Relaxed structures from a DFT study of a free-standing (111) film of 5 cation layers cut from monoclinic (P21/c) ZrO2; with 1 HF taken up on each face per 49 Å² cell

They can include metastable forms, forms that only their symmetry keeps from distorting, and reference structures, such as a clean host or a free molecule. Many lattices were held, and may come from another functional. Learned potentials proposed many of the starting structures, and made any amorphous part.

A film (2 F, 2 H, 40 O and 20 Zr atoms), relaxed in r2SCAN+rVV10:
64
Lattice="7.3283 0 0 -3.1496 6.743 0 0 0 28.9" pbc="T T F"
F 4.031 4.625 7.005
H -2.01 5.675 7.151
O -1.237 6.098 7.586
O 1.607 5.501 7.943
O -0.327 1.22 8.003
O 3.456 2.008 8.212
Zr 5.198 0.671 8.646
Zr 1.607 1.145 8.679
Zr 3.233 4.167 8.763
Zr -0.114 4.805 8.931
O 1.287 3.237 9.215
O 5.295 4.128 9.35
O 0.032 6.645 9.764
O 3.117 5.968 9.891
O 5.467 1.607 10.453
O 1.095 1.02 10.685
O 3.281 3.401 10.862
O -0.122 4.401 11.079
Zr 5.276 3.41 11.381
Zr 1.414 2.977 11.539
Zr 6.537 0.21 11.663
Zr -0.492 6.525 11.817
O -2.379 5.531 12.119
O 1.501 6.528 12.318
O -0.488 2.2 12.516
O 2.409 1.534 12.799
O 1.827 3.977 13.282
O 4.687 3.271 13.484
O -0.429 5.652 13.777
O 3.465 6.679 13.926
Zr -2.349 5.22 14.347
Zr 1.567 5.713 14.333
Zr 6.25 2.054 14.568
Zr 2.838 2.547 14.553
O 4.353 1.089 14.974
O 0.918 2.115 15.124
O 3.13 4.497 15.416
O -1.338 3.79 15.619
O -1.92 6.232 16.101
O 0.976 5.567 16.384
O 6.316 1.239 16.583
O 2.868 2.236 16.782
Zr 0.981 1.242 17.083
Zr 4.43 0.813 17.237
Zr -0.925 4.79 17.361
Zr 2.541 4.357 17.52
O 0.611 3.365 17.821
O 4.536 4.366 18.039
O 2.543 0.004 18.215
O 2.351 6.16 18.447
O 4.7 1.798 19.009
O 0.458 1.122 19.136
O 2.523 3.639 19.551
O -0.797 4.529 19.685
Zr 0.604 2.961 19.969
Zr 4.585 3.6 20.137
Zr -1.117 6.621 20.221
Zr 5.769 0.353 20.254
O 4.362 5.759 20.688
O 0.817 6.546 20.897
O 6.21 2.265 20.957
O 1.726 1.668 21.314
H 2.5 2.091 21.75
F 3.786 3.143 21.895

A film (2 F, 2 H, 40 O and 20 Zr atoms), relaxed in r2SCAN+rVV10:
64
Lattice="7.3283 0 0 -3.1496 6.743 0 0 0 29.3" pbc="T T F"
H -1.372 5.952 7.007
F -0.511 3.643 7.52
O -0.965 6.243 7.826
O 1.835 5.361 8.341
O -0.245 0.919 8.473
O 3.536 2.094 8.622
Zr 5.235 0.586 9.097
Zr 1.678 1.115 9.095
Zr -0.102 4.668 9.122
Zr 3.234 4.103 9.357
O 1.302 3.155 9.695
O 5.239 4.304 9.766
O 0.052 6.611 10.075
O 2.959 5.908 10.465
O 5.571 1.66 10.819
O 1.118 0.957 11.099
O 3.31 3.335 11.292
O -0.121 4.384 11.457
Zr 5.323 3.428 11.814
Zr 1.384 2.944 11.96
Zr 6.557 0.22 12.113
Zr -0.47 6.486 12.157
O -2.382 5.518 12.537
O 1.487 6.623 12.753
O -0.463 2.224 12.942
O 2.373 1.495 13.219
O 1.875 3.997 13.645
O 4.703 3.259 13.885
O -0.414 5.594 14.145
O 3.474 6.691 14.337
Zr 1.559 5.719 14.727
Zr -2.341 5.226 14.752
Zr 2.838 2.542 14.934
Zr 6.25 2.062 14.992
O 4.35 1.09 15.387
O 0.915 2.161 15.536
O 3.131 4.503 15.807
O -1.362 3.793 16.04
O -1.887 6.26 16.482
O 0.976 5.571 16.78
O 6.325 1.234 16.985
O 2.873 2.25 17.182
Zr 0.99 1.258 17.486
Zr 4.429 0.821 17.637
Zr -0.92 4.805 17.766
Zr 2.544 4.367 17.908
O 0.609 3.377 18.223
O 4.535 4.402 18.44
O 2.546 0.021 18.618
O 2.339 6.167 18.85
O 4.711 1.819 19.4
O 0.46 1.135 19.536
O 2.526 3.644 19.944
O -0.795 4.547 20.084
Zr 0.605 2.977 20.369
Zr 4.584 3.616 20.534
Zr -1.118 6.637 20.624
Zr 5.769 0.368 20.65
O 4.36 5.775 21.09
O 0.816 6.569 21.298
O 6.211 2.281 21.353
O 1.724 1.685 21.717
H 2.5 2.107 22.15
F 3.788 3.159 22.293

A film (2 F, 2 H, 40 O and 20 Zr atoms), relaxed in r2SCAN+rVV10:
64
Lattice="7.3283 0 0 -3.1496 6.743 0 0 0 28.9" pbc="T T F"
F -0.343 3.613 7.016
H -0.424 2.115 7.429
O -1.241 6.212 7.635
O -0.373 1.261 7.933
O 1.761 5.472 7.926
O 3.518 2.073 8.2
Zr -0.241 4.782 8.633
Zr 5.097 0.625 8.727
Zr 1.739 1.105 8.664
Zr 3.166 4.185 8.939
O 1.309 3.237 9.268
O 5.22 4.145 9.318
O 0.132 6.67 9.741
O 3.159 6.045 9.893
O 5.467 1.638 10.469
O 1.121 0.995 10.666
O 3.262 3.505 10.896
O -0.172 4.404 11.046
Zr 5.303 3.447 11.384
Zr 1.36 2.978 11.508
Zr 6.567 0.241 11.694
Zr -0.469 6.509 11.773
O -2.377 5.547 12.124
O 1.527 6.516 12.297
O -0.462 2.21 12.515
O 2.446 1.546 12.748
O 1.806 3.971 13.268
O 4.712 3.279 13.47
O -0.421 5.676 13.761
O 3.474 6.69 13.929
Zr -2.333 5.23 14.342
Zr 1.575 5.71 14.313
Zr 2.84 2.543 14.512
Zr 6.258 2.063 14.576
O 4.366 1.096 14.96
O 0.934 2.097 15.105
O 3.141 4.49 15.391
O -1.311 3.805 15.604
O -1.918 6.232 16.101
O 0.991 5.571 16.37
O 6.327 1.263 16.581
O 2.88 2.236 16.767
Zr 1.001 1.247 17.074
Zr 4.442 0.816 17.223
Zr -0.907 4.794 17.356
Zr 2.558 4.356 17.5
O 0.629 3.37 17.809
O 4.553 4.357 18.023
O 2.561 0.005 18.206
O 2.373 6.162 18.428
O 4.707 1.794 19.002
O 0.477 1.125 19.125
O 2.539 3.642 19.537
O -0.782 4.53 19.672
Zr 0.622 2.964 19.958
Zr 4.6 3.598 20.123
Zr 5.785 0.351 20.238
Zr -1.099 6.623 20.212
O 4.38 5.76 20.673
O 6.227 2.265 20.942
O 0.835 6.54 20.886
O 1.745 1.671 21.304
H 2.518 2.095 21.739
F 3.804 3.146 21.884
